Relaxed point defects in SO2F2 (P41212)

Each is one defect in a periodic cell, named by the atoms that it adds and removes. Nearby atoms may have rearranged, and its site needn't be the most stable one. Unless it was free, the lattice is the bulk crystal's, which may come from another functional.

C in place of one S atom (CF32O32S15, charge -2), loosely relaxed in r2SCAN+rVV10:
80
Lattice="10.1104 0 0 0 10.1104 0 0 0 11.0776" pbc="T T T"
S 0.346 5.449 0.028
O 6.73 0.033 0.283
O 6.837 5.006 0.325
O 1.587 0.146 0.497
O 1.663 5.217 0.456
F 4.537 4.988 0.953
F 4.5 0.132 1.138
F 2.981 2.664 1.198
F 9.514 5.126 1.213
F 3.028 7.801 1.242
F 8.177 7.956 1.699
F 8.266 2.207 1.861
O 0.8 7.717 2.115
O 0.822 2.823 2.234
O 5.94 2.468 2.297
O 5.975 7.285 2.294
S 2.188 2.97 2.487
S 2.103 8.082 2.464
S 7.031 8.118 2.711
S 7.21 2.817 2.792
O 6.866 9.468 3.028
O 2.764 4.113 3.073
O 7.582 4.137 3.096
O 2.539 9.261 3.076
F 2.699 1.753 3.277
F 2.69 6.904 3.314
F 9.569 9.942 3.638
F 7.744 7.407 3.887
F 7.518 1.944 4.017
F 4.914 0.616 4.415
F 0.072 5.751 4.419
F 5.161 5.664 4.491
O 9.946 3.448 4.984
F 0.749 0.877 5.055
O 5.038 3.365 5.09
O 0.39 8.439 5.122
O 4.92 8.427 5.072
S 9.906 9.727 5.327
S 9.635 4.733 5.443
S 4.628 4.636 5.515
S 4.571 9.709 5.525
O 8.556 10.041 5.703
O 8.355 5.154 5.839
O 3.318 4.995 5.86
O 3.328 10.058 6.065
F 5.676 0.073 6.501
F 0.515 5.096 6.575
F 5.554 5.084 6.672
F 0.391 9.897 6.919
F 1.913 7.558 7.167
F 7.003 7.702 7.216
F 1.818 2.428 7.253
F 6.981 2.582 7.5
O 4.12 2.596 7.785
O 9.297 7.356 7.793
O 9.326 2.536 7.875
O 4.159 7.686 7.935
S 2.905 2.097 8.293
S 8 7.12 8.251
S 2.883 7.226 8.303
S 8.139 1.998 8.385
O 7.828 0.656 8.617
O 7.508 5.858 8.639
O 2.633 5.911 8.735
O 2.723 0.799 8.772
F 2.291 8.189 9.343
F 2.416 3.101 9.364
F 7.65 8.112 9.375
F 7.73 2.816 9.643
F 5.087 4.44 9.878
F 4.832 9.484 10.08
F 10.022 4.26 10.228
O 0.099 1.505 10.527
O 5.102 1.705 10.517
O 10.008 6.625 10.496
O 5.246 6.72 10.552
F 9.791 9.443 10.771
S 5.433 0.44 11.025
C 0.552 0.457 10.981
S 5.572 5.423 10.969

W in place of one S atom (F32O32S15W), loosely relaxed in r2SCAN+rVV10:
80
Lattice="10.1104 0 0 0 10.1104 0 0 0 11.0776" pbc="T T T"
S 5.34 0.433 0.225
O 1.693 5.233 0.382
O 1.913 9.981 0.37
O 6.682 0.121 0.486
O 6.724 5.12 0.45
F 9.474 5.026 0.839
F 4.421 4.941 1.042
F 9.264 9.726 1.002
F 4.534 0.115 1.503
F 8.167 2.435 1.679
F 3.042 2.495 1.664
F 3.189 7.537 1.836
F 8.245 7.334 1.981
O 0.76 2.648 2.328
O 5.889 2.725 2.315
O 5.904 7.543 2.359
O 0.869 7.637 2.379
S 2.055 2.972 2.752
S 7.199 2.978 2.751
S 7.146 7.897 2.906
S 2.133 8.003 2.863
O 2.464 4.241 3.19
O 7.672 4.226 3.185
O 7.506 9.194 3.298
O 2.479 9.288 3.307
F 2.491 1.942 3.822
F 7.554 1.935 3.834
F 2.536 6.997 3.965
F 9.927 0.52 4.133
F 7.452 6.948 4.09
F 5.002 5.523 4.263
F 5.059 0.609 4.444
F -0.001 5.627 4.463
O 0.034 3.326 5.1
O 5.015 3.305 5.14
O 5.017 8.421 5.069
O 10.056 8.489 5.178
S 9.71 9.825 5.434
S 4.639 4.617 5.462
S 9.732 4.591 5.547
S 4.684 9.699 5.541
O 3.377 4.998 5.939
O 8.505 0.128 6.022
O 8.445 4.894 6.015
O 3.437 10.056 6.074
F 0.756 0.376 6.214
F 5.699 5.197 6.423
F 5.772 0.033 6.545
F 0.641 5.086 6.595
F 7.058 7.59 6.996
F 2.023 2.689 7.244
F 1.991 7.685 7.221
F 6.984 2.555 7.515
O 9.264 7.242 7.82
O 4.3 7.504 7.797
O 9.338 2.607 7.904
O 4.267 2.327 7.963
S 7.919 7.079 8.173
S 3.017 7.167 8.254
S 2.937 2.124 8.354
S 8.13 2.19 8.48
O 2.618 5.887 8.664
O 7.353 5.891 8.66
O 2.403 0.892 8.769
O 7.885 0.9 8.982
F 7.525 8.218 9.149
F 0.169 9.434 9.137
F 2.565 3.176 9.419
F 2.632 8.159 9.373
F 7.729 3.2 9.58
F 0.073 4.758 9.759
F 5.051 4.391 9.983
F 4.744 9.406 10.447
O 0.182 1.86 10.604
O 5.028 6.69 10.611
O 0.066 6.951 10.688
W 0.359 0.172 10.788
O 4.891 1.651 10.77
S 0.434 5.627 10.984
S 5.437 5.428 11.063

W in place of one S atom (F32O32S15W, charge +2), loosely relaxed in r2SCAN+rVV10:
80
Lattice="10.1104 0 0 0 10.1104 0 0 0 11.0776" pbc="T T T"
S 5.427 5.433 0.007
S 5.438 0.424 0.167
O 1.677 5.084 0.316
O 6.722 5.097 0.436
O 2.041 10.053 0.449
O 6.788 0.17 0.469
F 9.437 9.851 0.679
F 9.485 5.102 0.926
F 4.434 4.982 1.093
F 4.593 10.083 1.371
F 8.197 2.444 1.73
F 3.075 2.464 1.675
F 8.22 7.534 1.714
F 3.189 7.511 1.816
O 0.797 2.703 2.33
O 5.9 2.578 2.365
O 5.925 7.595 2.354
O 0.876 7.735 2.351
S 7.193 2.929 2.791
S 2.115 2.977 2.762
S 2.164 8.017 2.845
S 7.21 7.969 2.787
O 2.54 4.25 3.183
O 7.555 4.229 3.188
O 7.534 9.268 3.218
O 2.557 9.291 3.292
F 2.505 1.951 3.838
F 7.626 1.953 3.899
F 2.508 6.995 3.941
F 7.672 6.981 3.872
F 10.075 0.521 4.277
F 5.071 0.594 4.445
F 0.052 5.544 4.414
F 5.081 5.6 4.479
O 5.018 3.306 5.149
O 4.983 8.409 5.076
O 10.02 8.396 5.108
O 10.053 3.278 5.161
S 9.714 4.593 5.538
S 4.671 9.699 5.538
S 9.708 9.723 5.463
S 4.653 4.6 5.566
O 8.458 0.006 5.975
O 3.36 4.934 6.01
O 8.428 4.97 5.966
O 3.41 10.059 6.045
F 0.688 0.137 6.414
F 5.734 0.017 6.563
F 0.621 5.076 6.587
F 5.658 5.068 6.635
F 7.006 7.628 7.112
F 1.926 2.52 7.226
F 7.112 2.618 7.205
F 1.953 7.734 7.242
O 9.26 7.29 7.813
O 4.27 7.525 7.791
O 4.139 2.056 8.001
O 9.286 2.34 8.153
S 7.928 7.118 8.23
S 2.984 7.214 8.262
S 2.804 2.09 8.399
S 7.918 2.09 8.402
O 2.582 5.939 8.693
O 7.425 5.895 8.712
O 7.417 0.836 8.781
O 2.164 0.975 9.015
F 0.097 9.598 9.123
F 7.578 8.214 9.25
F 2.539 3.301 9.29
F 7.427 3.135 9.421
F 2.626 8.225 9.38
F 10.019 4.756 9.802
F 4.981 4.416 10.015
F 4.934 9.455 10.27
O 5.058 6.714 10.643
W 0.628 0.389 10.656
O 0.186 6.944 10.703
O 4.954 1.666 10.792
O 0.417 2.106 10.822
S 0.426 5.587 10.993

W in place of one S atom (F32O32S15W, charge -2), loosely relaxed in r2SCAN+rVV10:
80
Lattice="10.1104 0 0 0 10.1104 0 0 0 11.0776" pbc="T T T"
S 5.366 0.533 0.056
S 5.453 5.629 0.068
F 9.148 9.204 0.146
O 1.609 5.132 0.447
F 9.38 4.706 0.597
O 6.699 5.266 0.595
O 6.483 0.009 0.716
F 4.117 0.211 0.899
F 4.365 5.156 1.058
F 2.79 8.01 1.236
O 1.188 10.076 1.276
F 2.799 2.552 1.352
F 8.207 7.355 1.859
F 8.253 1.889 2.095
O 6.01 2.623 2.42
O 0.674 2.924 2.408
O 5.916 7.633 2.438
O 0.703 7.694 2.459
S 2.052 2.981 2.627
S 2.03 8.133 2.585
S 7.317 2.78 2.909
S 7.218 7.919 2.878
O 7.922 4.029 3.115
O 2.71 4.111 3.142
F 2.784 6.861 3.169
O 7.641 9.185 3.307
O 2.539 9.175 3.379
F 2.479 1.774 3.493
F 7.571 6.913 4.014
F 4.956 0.502 4.213
F 7.435 1.984 4.239
F 5.133 5.51 4.196
F 10.031 0.514 4.295
F 0.32 5.54 4.665
O 4.826 3.321 5.069
O 4.975 8.417 5.148
O 0.302 3.228 5.259
O 0.12 8.458 5.276
S 4.596 4.667 5.384
S 4.668 9.747 5.463
S 9.816 9.766 5.565
S 9.935 4.478 5.676
O 3.373 5.218 5.784
O 3.471 0.074 6.045
O 8.591 4.75 5.971
O 8.556 10.085 6.096
F 5.827 0.211 6.316
F 0.781 0.344 6.411
F 5.685 5.132 6.382
F 0.69 4.959 6.856
F 6.936 7.618 7.08
F 6.997 2.693 7.43
F 1.904 7.791 7.421
F 2.013 2.429 7.629
O 9.205 7.192 7.654
O 4.284 3.143 7.807
O 9.295 2.399 7.933
O 4.229 7.718 7.924
S 7.913 7.109 8.18
S 2.984 7.258 8.383
S 8.027 2.151 8.473
S 3.367 2.276 8.486
O 2.704 5.911 8.661
O 7.367 5.93 8.72
O 7.535 0.916 8.911
F 0.043 9.499 9.035
F 7.654 8.247 9.165
F 7.705 3.222 9.541
F 2.577 8.088 9.605
F 2.817 3.198 9.679
F 0.315 4.374 9.654
O 2.083 0.64 9.894
F 5.02 9.722 9.941
F 5.097 4.645 10.018
O 10.08 6.609 10.411
W 0.527 0.312 10.731
O 5.266 1.862 10.69
O 5.116 6.921 10.714
O 9.82 1.854 10.804
S 0.399 5.346 10.845

W in place of one S atom (F32O32S15W, charge -1, atomic moments summing to 0.8 μB), loosely relaxed in r2SCAN+rVV10:
80
Lattice="10.1104 0 0 0 10.1104 0 0 0 11.0776" pbc="T T T"
S 5.498 0.403 0.043
O 6.795 0.039 0.438
O 1.656 5.112 0.382
O 6.713 5.102 0.453
O 1.791 9.843 0.493
F 9.455 4.987 0.943
F 4.41 5.01 1.051
F 4.528 10.082 1.162
F 3.03 2.47 1.545
F 8.128 2.58 1.569
F 3.114 7.591 1.611
F 9.44 0.113 1.704
F 8.175 7.653 1.746
O 0.788 2.734 2.331
O 5.878 7.454 2.342
O 5.88 2.58 2.354
O 0.839 7.551 2.365
S 7.187 2.939 2.724
S 2.12 2.968 2.688
S 2.122 7.986 2.726
S 7.105 7.952 2.813
O 2.621 4.201 3.138
O 7.545 4.203 3.22
O 2.458 9.253 3.222
O 7.293 9.246 3.313
F 2.555 1.893 3.714
F 7.713 1.882 3.719
F 2.672 6.953 3.759
F 7.651 6.957 3.87
F 5.06 0.619 4.416
F 0.071 0.626 4.46
F 0.079 5.647 4.512
F 5.107 5.631 4.464
O 0.036 3.346 5.127
O 5.008 3.345 5.131
O 4.933 8.45 5.109
O 10.07 8.45 5.123
S 4.634 4.631 5.544
S 4.607 9.75 5.521
S 9.719 9.743 5.543
S 9.739 4.612 5.569
O 3.342 0.042 5.973
O 8.434 0.003 5.966
O 8.437 4.938 5.976
O 3.343 4.999 5.951
F 0.614 0.086 6.619
F 5.648 0.091 6.572
F 5.625 5.1 6.634
F 0.605 5.076 6.671
F 6.948 7.666 7.204
F 6.946 2.661 7.339
F 1.875 7.726 7.337
F 1.889 2.554 7.359
O 9.233 7.302 7.77
O 4.197 7.551 7.839
O 9.254 2.494 7.862
O 4.199 2.608 7.925
S 7.938 7.117 8.265
S 2.93 7.205 8.338
S 2.961 2.132 8.391
S 7.996 2.138 8.367
O 7.588 0.85 8.743
O 2.564 5.904 8.719
O 7.434 5.893 8.734
O 2.714 0.812 8.783
F 7.636 8.188 9.332
F 0.089 9.457 9.366
F 2.478 3.076 9.512
F 7.592 3.13 9.48
F 2.576 8.161 9.482
F 10.083 4.559 9.848
F 5.009 4.443 9.986
F 5.01 9.492 10.068
O 9.894 1.818 10.593
O 5.08 6.739 10.617
O 0.034 6.805 10.634
O 5.128 1.682 10.676
S 0.387 5.498 11.001
W 0.17 0.177 11.076
S 5.439 5.46 11.067

W in place of one S atom (F32O32S15W, charge +1, atomic moments summing to 0.8 μB), loosely relaxed in r2SCAN+rVV10:
80
Lattice="10.1104 0 0 0 10.1104 0 0 0 11.0776" pbc="T T T"
S 5.446 5.485 0.009
S 5.253 0.424 0.223
O 1.768 5.522 0.319
O 1.653 9.648 0.275
O 6.752 5.209 0.442
O 6.569 0.104 0.583
F 9.011 9.409 0.57
F 9.569 5.385 0.903
F 4.468 4.986 1.094
F 4.331 0.076 1.411
F 8.141 2.465 1.623
F 3.045 2.555 1.604
F 3.226 7.474 2.024
O 0.742 2.735 2.161
F 8.291 7.293 2.152
O 5.856 2.701 2.274
O 5.935 7.541 2.39
O 0.877 7.658 2.383
S 2.024 3.036 2.66
S 7.159 2.98 2.711
S 7.146 7.879 3.007
S 2.116 7.994 2.958
O 7.604 4.24 3.138
O 2.414 4.305 3.113
O 7.504 9.184 3.383
O 2.451 9.295 3.366
F 2.396 2 3.736
F 7.544 1.945 3.789
F 2.396 7.026 4.118
F 9.901 0.556 4.172
F 7.369 6.955 4.224
F 4.993 5.498 4.261
F 5.016 0.588 4.354
F 9.988 5.615 4.395
O 0.028 3.314 5.031
O 4.928 8.416 5.032
O 4.984 3.258 5.084
O 10.052 8.522 5.202
S 4.619 4.567 5.435
S 9.7 4.567 5.491
S 4.674 9.716 5.493
S 9.748 9.863 5.478
O 3.351 4.938 5.905
O 8.416 4.804 6.008
O 3.476 0.016 6.094
O 8.584 0.176 6.145
F 0.841 0.391 6.206
F 5.835 0.021 6.43
F 5.67 5.105 6.431
F 0.622 5.097 6.507
F 7.054 7.543 6.92
F 2.065 7.626 7.129
F 2.002 2.666 7.316
O 4.367 7.438 7.747
O 9.24 7.157 7.794
F 7.095 2.078 7.864
O 4.269 2.378 7.985
O 9.4 2.746 8.063
S 7.881 7.044 8.115
S 3.075 7.114 8.178
S 2.955 2.169 8.415
O 2.664 5.845 8.608
O 7.285 5.888 8.636
S 8.324 2.181 8.746
F 0.329 9.378 8.809
O 2.466 0.937 8.897
F 7.518 8.231 9.066
F 2.678 8.128 9.286
O 8.434 0.925 9.433
F 2.583 3.244 9.46
F 7.746 3.174 9.752
F 0.049 4.993 9.811
F 5.068 4.428 10.019
F 4.728 9.433 10.355
W 0.207 9.984 10.525
O 5.004 6.736 10.637
O 0.136 7.227 10.615
O 0.327 1.643 10.753
O 4.864 1.663 10.767
S 0.492 5.906 10.975

Si in place of one S atom (F32O32S15Si, charge -2), loosely relaxed in r2SCAN+rVV10:
80
Lattice="10.1104 0 0 0 10.1104 0 0 0 11.0776" pbc="T T T"
Si 0.155 0.178 0.02
S 5.508 5.505 0.017
S 0.453 5.368 0.067
O 6.595 9.947 0.356
O 6.76 5.178 0.557
O 1.717 5.23 0.657
O 1.559 0.044 0.802
F 2.873 8.29 0.769
F 9.532 4.679 0.993
F 9.06 0.097 1.061
F 4.392 0.338 1.067
F 4.435 5.132 1.063
F 8.116 7.58 1.696
F 3.124 2.535 1.924
F 8.26 2.371 2.009
O 0.607 8.252 1.961
S 1.928 8.806 1.969
O 5.916 2.641 2.28
O 5.805 7.616 2.262
O 0.807 2.734 2.459
S 7.067 8.004 2.736
F 2.6 7.442 2.772
S 7.144 2.934 2.891
S 2.083 3.047 2.94
O 2.521 9.729 2.893
O 7.38 9.281 3.222
O 7.525 4.211 3.332
O 2.489 4.321 3.366
F 7.507 6.981 3.82
F 7.354 1.951 4.067
F 2.441 2.057 4.073
F 4.875 0.53 4.187
F 10.051 0.535 4.471
F 4.996 5.683 4.511
F 0.175 5.599 4.77
O 4.938 3.357 5
O 4.983 8.392 4.994
O 9.961 8.341 5.081
O 9.981 3.283 5.222
S 4.547 9.676 5.346
S 4.611 4.607 5.545
S 9.606 9.617 5.538
S 9.679 4.552 5.735
O 3.273 9.985 5.843
O 8.331 9.979 5.993
O 3.362 4.939 6.089
O 8.398 4.991 6.092
F 5.587 0.165 6.323
F 5.686 4.987 6.583
F 0.525 10.051 6.61
F 0.535 4.86 6.898
F 2.074 2.439 7.015
F 1.934 7.343 6.986
F 6.964 7.492 7.254
O 4.339 2.489 7.719
O 4.168 7.585 7.778
O 9.265 7.397 7.859
S 3.067 2.075 8.143
O 9.721 2.512 8.151
S 2.893 7.166 8.187
F 7.433 2.607 8.28
S 7.99 7.07 8.342
O 2.758 0.794 8.615
O 7.615 5.806 8.822
O 2.624 5.93 8.795
F 2.268 8.267 9.049
O 8.231 0.611 9.091
S 8.794 1.928 9.077
F 2.553 3.106 9.168
F 7.551 8.119 9.375
F 0.357 4.352 9.991
F 5.113 4.412 10.078
F 10.083 9.039 10.128
F 4.701 9.513 10.06
O 0.03 1.542 10.246
F 8.284 2.869 10.283
O 5.289 1.689 10.402
O 5.176 6.747 10.535
O 9.998 6.565 10.696
S 5.406 0.421 10.989

Si in place of one S atom (F32O32S15Si), loosely relaxed in r2SCAN+rVV10:
80
Lattice="10.1104 0 0 0 10.1104 0 0 0 11.0776" pbc="T T T"
S 5.458 5.541 0.083
S 5.355 0.492 0.162
O 1.503 0.103 0.25
F 9.021 9.336 0.326
O 1.74 5.269 0.408
O 6.76 5.191 0.473
O 6.577 0.164 0.763
F 9.533 5.077 0.938
F 4.227 0.07 1.13
F 4.49 5.072 1.192
F 8.158 2.439 1.628
F 2.949 2.597 1.567
F 3.22 7.538 1.879
F 8.289 7.258 2.112
O 0.875 7.749 2.24
O 5.896 2.718 2.335
O 0.703 2.846 2.348
O 5.952 7.564 2.454
S 7.217 2.966 2.735
S 2.034 3.069 2.72
S 2.113 8.058 2.824
S 7.201 7.88 3.009
O 7.702 4.208 3.174
O 2.533 4.291 3.199
O 2.486 9.331 3.277
O 7.611 9.171 3.374
F 2.461 1.964 3.712
F 7.611 1.907 3.79
F 2.388 7.05 3.959
F 5.096 0.569 4.237
F 7.454 6.95 4.22
F 10.01 0.541 4.251
F 4.99 5.536 4.285
F 0.027 5.507 4.481
O 4.934 3.294 5.098
O 0.007 8.436 5.116
O 4.974 8.459 5.091
O 0.085 3.24 5.229
S 4.68 9.789 5.431
S 4.603 4.608 5.463
S 9.767 9.746 5.479
S 9.754 4.517 5.607
O 3.447 0.13 5.917
O 8.451 4.814 6.034
O 3.359 5.021 5.96
O 8.551 0.001 6.077
F 0.795 0.224 6.335
F 5.779 0.182 6.397
F 5.694 5.126 6.427
F 0.629 5.081 6.652
F 6.922 7.614 7.043
F 7.129 2.418 7.349
F 2.013 2.586 7.326
F 1.941 7.738 7.34
O 9.179 7.258 7.712
O 4.319 2.685 7.931
O 4.261 7.582 7.883
O 9.391 2.493 8.123
S 7.86 7.088 8.153
S 3.086 2.169 8.36
S 2.99 7.223 8.352
S 8.09 2.145 8.516
O 2.852 0.833 8.713
O 7.332 5.89 8.656
O 2.612 5.934 8.755
O 7.753 0.909 9.098
F 0.038 9.415 9.115
F 7.531 8.207 9.171
F 7.541 3.251 9.44
F 2.554 3.075 9.493
F 2.601 8.203 9.487
F 0.093 4.565 9.896
F 4.978 4.524 10.104
F 5.044 9.54 10.162
O 0.065 6.855 10.556
Si 0.088 9.941 10.584
O 5.038 1.752 10.71
O 5.061 6.819 10.742
O 0.593 1.349 10.851
S 0.465 5.583 10.999

Si in place of one S atom (F32O32S15Si, charge +2), loosely relaxed in r2SCAN+rVV10:
80
Lattice="10.1104 0 0 0 10.1104 0 0 0 11.0776" pbc="T T T"
S 5.423 5.519 0.054
O 1.688 5.129 0.353
O 6.725 5.168 0.449
O 6.469 9.918 0.52
F 9.203 9.917 0.581
F 4.079 9.934 0.715
F 9.488 5.114 0.932
F 4.447 4.996 1.126
F 8.184 7.497 1.844
F 3.346 2.399 1.891
F 8.337 2.376 1.887
F 3.127 7.347 1.995
O 0.993 2.314 2.188
O 5.992 2.473 2.303
O 0.789 7.549 2.441
O 5.871 7.624 2.415
S 2.174 2.808 2.794
S 7.219 2.888 2.841
S 2.05 7.94 2.922
S 7.153 7.966 2.882
O 2.333 4.148 3.181
O 7.535 4.207 3.206
O 2.401 9.276 3.196
O 7.506 9.26 3.312
F 2.532 1.899 3.973
F 7.586 1.965 4.02
F 7.557 6.971 3.984
F 2.405 7.081 4.149
F 9.956 0.562 4.392
F 9.989 5.604 4.423
F 5.112 0.566 4.492
F 5.04 5.627 4.495
O 0.034 3.3 5.033
O 4.99 3.301 5.021
O 4.892 8.366 5.039
O 9.959 8.43 5.195
S 4.636 4.563 5.531
S 9.709 4.551 5.507
S 4.651 9.653 5.546
S 9.694 9.748 5.595
O 8.431 4.779 6.048
O 3.362 4.88 6.031
O 3.424 10.082 6.079
O 8.519 0.057 6.248
F 0.773 0.146 6.44
F 0.641 5.07 6.517
F 5.677 4.961 6.599
F 5.749 9.982 6.584
F 7.076 7.441 6.872
F 2.011 2.483 7.246
F 1.956 7.722 7.212
F 6.982 1.878 7.825
O 9.269 7.297 7.819
O 4.255 7.472 7.809
O 4.324 2.38 7.856
O 9.275 2.65 7.993
S 7.913 7.105 8.121
S 3.031 2.153 8.345
S 2.953 7.207 8.267
S 8.156 2.212 8.689
O 2.514 5.952 8.721
O 7.384 5.95 8.718
O 2.634 0.94 8.965
F 7.434 8.329 8.955
F 0.182 9.686 9.237
F 2.628 3.293 9.291
F 2.593 8.253 9.346
F 7.533 3.289 9.54
O 8.292 1.065 9.602
F 5.018 9.54 9.736
F 10.058 4.778 9.819
F 4.978 4.536 10.021
Si 9.793 0.473 10.399
O 5.111 1.639 10.62
O 0.336 2.046 10.613
O 5.025 6.811 10.749
O 0.169 6.979 10.722
S 5.306 0.294 10.984
O 1.278 1.147 11.028
S 0.444 5.637 11.023

Si in place of one S atom (F32O32S15Si, charge -1, atomic moments summing to 0.8 μB), loosely relaxed in r2SCAN+rVV10:
80
Lattice="10.1104 0 0 0 10.1104 0 0 0 11.0776" pbc="T T T"
S 5.458 5.542 0.035
S 5.401 0.532 0.167
F 9.09 9.331 0.35
O 1.703 5.132 0.392
O 6.733 5.182 0.494
O 1.575 9.871 0.496
O 6.614 0.213 0.787
F 9.484 4.904 0.832
F 4.263 0.149 1.132
F 4.433 5.104 1.104
F 2.835 2.512 1.465
F 8.129 2.513 1.575
F 3.087 7.743 1.558
F 8.268 7.244 2.025
O 5.886 2.779 2.347
O 0.821 7.601 2.323
O 0.672 2.83 2.444
O 5.944 7.612 2.386
S 2.037 3.004 2.689
S 7.224 2.991 2.717
S 2.094 8.045 2.701
S 7.208 7.883 2.933
O 2.62 4.203 3.132
O 7.725 4.207 3.21
O 7.65 9.151 3.336
O 2.405 9.29 3.265
F 2.516 1.885 3.647
F 7.627 1.881 3.717
F 2.681 6.972 3.671
F 7.438 6.917 4.125
F 5.079 0.57 4.196
F 10.06 0.558 4.319
F 5.029 5.52 4.318
F 0.096 5.588 4.574
O 4.97 3.282 5.143
O 4.937 8.472 5.076
O 0.127 3.298 5.247
O 0.034 8.449 5.185
S 4.656 9.808 5.402
S 4.602 4.592 5.481
S 9.768 9.755 5.53
S 9.784 4.562 5.652
O 3.431 0.17 5.887
O 3.33 4.99 5.915
O 8.47 4.852 6.046
O 8.518 0 6.06
F 5.769 0.204 6.349
F 0.747 0.241 6.44
F 5.64 5.14 6.489
F 0.63 5.09 6.743
F 6.968 7.644 7.109
F 1.924 7.823 7.418
F 1.898 2.578 7.504
F 6.971 2.661 7.496
O 9.239 7.306 7.743
O 4.254 7.631 7.861
O 9.29 2.429 7.965
O 4.228 2.734 7.958
S 7.933 7.135 8.213
S 3.047 2.15 8.447
S 3 7.26 8.373
S 8.031 2.136 8.502
O 2.896 0.792 8.746
O 2.641 5.944 8.708
O 7.415 5.93 8.716
O 7.6 0.878 8.946
F 7.605 8.248 9.222
F 0.206 9.514 9.288
F 7.708 3.171 9.606
F 2.668 8.166 9.566
F 2.569 2.985 9.651
F 0.138 4.43 9.8
F 5.018 4.515 10.046
F 5.093 9.558 10.188
O 0.046 6.707 10.496
O 5.098 1.781 10.678
O 5.098 6.816 10.653
Si 0.218 0.014 10.781
O 0.027 1.596 10.76
S 0.443 5.436 10.931

Si in place of one S atom (F32O32S15Si, charge +1, atomic moments summing to 0.9 μB), loosely relaxed in r2SCAN+rVV10:
80
Lattice="10.1104 0 0 0 10.1104 0 0 0 11.0776" pbc="T T T"
S 0.43 5.6 0.001
O 1.343 0.68 0.098
S 5.387 5.539 0.06
O 1.692 5.157 0.416
O 6.701 5.203 0.422
F 9.145 9.689 0.519
O 6.408 9.891 0.558
F 4.014 9.974 0.624
F 9.499 5.109 1.03
F 4.442 5.005 1.156
F 8.281 2.262 1.806
F 8.186 7.492 1.84
F 3.207 2.416 1.935
F 3.142 7.358 2.048
O 5.947 2.534 2.213
O 0.869 2.526 2.363
O 0.795 7.537 2.428
O 5.872 7.557 2.409
S 7.196 2.857 2.758
S 2.103 2.944 2.885
S 7.137 7.929 2.884
S 2.033 7.959 2.936
O 7.614 4.141 3.137
O 2.419 4.263 3.241
O 2.364 9.301 3.197
O 7.481 9.212 3.341
F 7.49 1.895 3.928
F 7.567 6.917 3.97
F 2.466 2.021 4.069
F 2.367 7.126 4.19
F 5.047 0.546 4.304
F 9.87 0.574 4.348
F 9.986 5.562 4.379
F 5.102 5.651 4.46
O 5.029 3.333 5
O 4.911 8.386 5.027
O 10.092 3.298 5.143
O 9.961 8.454 5.188
S 4.653 9.698 5.447
S 4.676 4.596 5.503
S 9.696 4.587 5.534
S 9.705 9.775 5.579
O 3.445 0.034 5.999
O 3.409 4.942 5.995
O 8.435 4.89 6.075
O 8.57 0.081 6.299
F 0.828 0.206 6.334
F 5.793 0.014 6.409
F 0.66 5.15 6.489
F 5.72 4.997 6.571
F 7.094 7.504 6.891
F 2.052 2.61 7.154
F 1.973 7.74 7.215
O 4.348 2.541 7.82
O 9.28 7.292 7.832
O 4.26 7.474 7.843
F 7.04 1.756 7.971
O 9.295 2.637 8.057
S 7.923 7.138 8.139
S 3.06 2.187 8.244
S 2.955 7.197 8.278
O 2.684 0.917 8.714
O 2.494 5.943 8.703
O 7.354 6.006 8.739
S 8.208 2.199 8.801
F 7.483 8.385 8.971
F 0.124 9.649 9.155
F 2.582 3.22 9.292
F 2.579 8.229 9.375
F 7.532 3.305 9.568
F 5.048 9.507 9.71
O 8.38 1.13 9.788
F 10.053 4.64 9.942
F 4.928 4.537 10.044
Si 9.854 0.322 10.441
O 5.156 1.622 10.544
O 0.103 6.907 10.692
O 0.597 1.765 10.779
O 4.954 6.817 10.755
S 5.294 0.283 10.951

Nb in place of one S atom (F32NbO32S15, charge -1), loosely relaxed in r2SCAN+rVV10:
80
Lattice="10.1104 0 0 0 10.1104 0 0 0 11.0776" pbc="T T T"
S 5.306 0.398 0.215
O 1.637 5.23 0.381
O 6.609 10.044 0.44
O 6.719 5.152 0.502
O 1.933 10.086 0.524
F 9.437 4.736 0.686
F 4.394 5.003 1.003
F 9.168 9.851 1.204
F 2.943 2.592 1.414
F 4.524 0.243 1.535
F 8.132 2.406 1.606
F 3.165 7.713 1.553
F 8.24 7.359 1.994
O 0.735 2.691 2.339
O 5.89 2.747 2.333
O 0.89 7.695 2.302
O 5.897 7.535 2.376
S 2.077 2.956 2.632
S 7.225 2.959 2.713
S 2.187 8.039 2.702
S 7.139 7.896 2.923
O 2.552 4.175 3.148
O 7.734 4.194 3.144
O 2.565 9.245 3.308
O 7.469 9.186 3.352
F 2.609 1.831 3.553
F 2.696 6.901 3.639
F 7.595 1.905 3.78
F 7.453 6.924 4.093
F 10.007 0.528 4.233
F 5.067 5.527 4.326
F 0.053 5.593 4.425
F 5.145 0.597 4.451
O 0.057 3.31 5.122
O 5.033 3.287 5.137
O 5.008 8.432 5.143
O 10.105 8.465 5.204
S 4.633 4.587 5.476
S 9.752 4.585 5.526
S 9.726 9.786 5.49
S 4.682 9.733 5.557
O 8.452 4.906 5.947
O 3.345 4.957 5.884
O 3.418 0.028 6.003
O 8.479 0.046 6.016
F 0.708 0.322 6.365
F 5.635 5.146 6.512
F 5.722 0.071 6.611
F 0.632 5.104 6.589
F 7.001 7.558 7.072
F 1.93 7.716 7.314
F 1.906 2.689 7.413
F 6.92 2.719 7.681
O 9.253 7.224 7.776
O 4.229 2.559 7.902
O 9.281 2.632 7.874
O 4.244 7.66 7.878
S 7.934 7.068 8.21
S 2.989 7.209 8.317
S 2.977 2.163 8.4
S 8.12 2.23 8.547
O 2.695 5.872 8.628
O 7.403 5.871 8.72
O 2.645 0.849 8.753
O 7.818 0.925 8.963
F 7.573 8.198 9.196
F 0.139 9.357 9.214
F 2.539 8.078 9.498
F 2.607 3.105 9.559
F 0.185 4.697 9.629
F 7.831 3.197 9.717
F 5.103 4.411 9.981
O 0.134 1.962 10.528
F 4.546 9.43 10.501
O 5.079 6.722 10.572
O 5 1.647 10.726
O 9.982 6.798 10.694
Nb 0.322 0.23 10.892
S 0.368 5.506 10.928
S 5.456 5.462 11.057
